Relaxed structures: In0.5625Ga0.4375As/Al0.0625Ga0.9375As0.4375Sb0.5625 on InP(001)

Each layer is strained to the substrate's lattice, and an alloy is one quasirandom cell.

A superlattice of the two layers (Al2As35Ga33In13Sb13), relaxed in r2SCAN:
96
Lattice="8.3226 0 0 0 8.3226 0 0 0 35.5077" pbc="T T T"
In 0.004 4.245 0.746
Ga 4.158 4.199 0.703
In 8.294 8.24 0.836
In 4.182 8.302 0.77
As 6.14 4.175 2.212
As 2.186 4.255 2.179
As 2.094 8.219 2.347
As 6.219 8.318 2.422
In 2.093 2.131 3.722
Ga 6.219 2.149 3.688
Ga 2.114 6.18 3.697
Ga 6.204 6.182 3.689
As 8.315 6.134 5.028
As 8.202 2.187 5.148
As 4.164 6.146 5.086
As 4.274 2.18 5.178
Ga 4.196 4.197 6.576
Ga 8.281 4.201 6.558
In 4.199 8.293 6.591
In 8.276 8.284 6.578
As 2.077 4.167 7.879
As 6.241 4.265 7.998
As 2.084 0.012 8.095
As 6.229 8.221 8.212
In 6.225 2.145 9.575
In 2.106 2.16 9.574
In 2.103 6.18 9.564
Ga 6.228 6.178 9.56
As 8.214 6.205 10.984
As 0.002 2.102 11.106
As 4.279 6.122 11.072
As 4.169 2.208 11.201
Ga 4.219 4.209 12.639
In 8.276 4.195 12.641
In 4.204 8.286 12.58
In 8.277 8.277 12.579
As 2.18 4.281 14.025
As 2.078 8.208 14.089
As 6.242 0.005 14.225
As 6.155 4.164 14.203
In 2.105 2.102 15.489
Ga 2.089 6.225 15.517
Ga 6.218 2.076 15.594
Ga 6.236 6.252 15.574
As 0.023 6.235 16.925
As 4.14 6.258 16.916
As 4.222 2.07 17.035
As 8.264 2.085 16.987
Ga 4.172 4.209 18.305
Ga 8.312 4.173 18.323
Ga 0.078 8.31 18.348
Ga 4.094 8.277 18.354
As 2.093 8.302 19.811
Sb 6.24 8.287 19.848
Sb 2.092 4.172 19.871
Sb 6.229 4.198 19.907
Al 2.173 1.946 21.3
Ga 6.148 2.051 21.387
Ga 2.082 6.351 21.361
Ga 6.245 6.276 21.489
Sb 0.01 2.038 22.832
As 4.138 2.02 22.797
As 0.026 6.309 22.81
As 4.138 6.289 22.797
Ga 4.142 4.159 24.09
Ga 0.013 4.286 24.191
Ga 4.158 8.307 24.264
Ga 8.32 8.222 24.37
Sb 2.108 4.189 25.711
Sb 6.211 4.191 25.707
As 2.109 8.279 25.697
As 6.208 8.277 25.699
Ga 2.081 1.967 27.102
Ga 6.242 1.954 27.129
Ga 2.175 6.342 27.215
Ga 6.136 6.356 27.239
Sb 0.02 2.004 28.704
Sb 4.145 2.034 28.685
Sb 0.01 6.309 28.721
As 4.141 6.315 28.683
Ga 4.158 4.285 30.063
Ga 0.004 4.154 30.186
Ga 4.083 8.223 30.234
Ga 0.11 8.322 30.399
Sb 2.126 4.181 31.7
Sb 6.2 4.19 31.697
As 2.162 8.281 31.793
Sb 6.192 8.301 31.785
Al 2.239 1.994 33.193
Ga 6.078 2.108 33.275
Ga 6.23 6.222 33.345
Ga 2.113 6.291 33.283
Sb 0.009 2.052 34.602
As 0.012 6.271 34.63
As 4.168 6.174 34.723
As 4.132 2.159 34.771
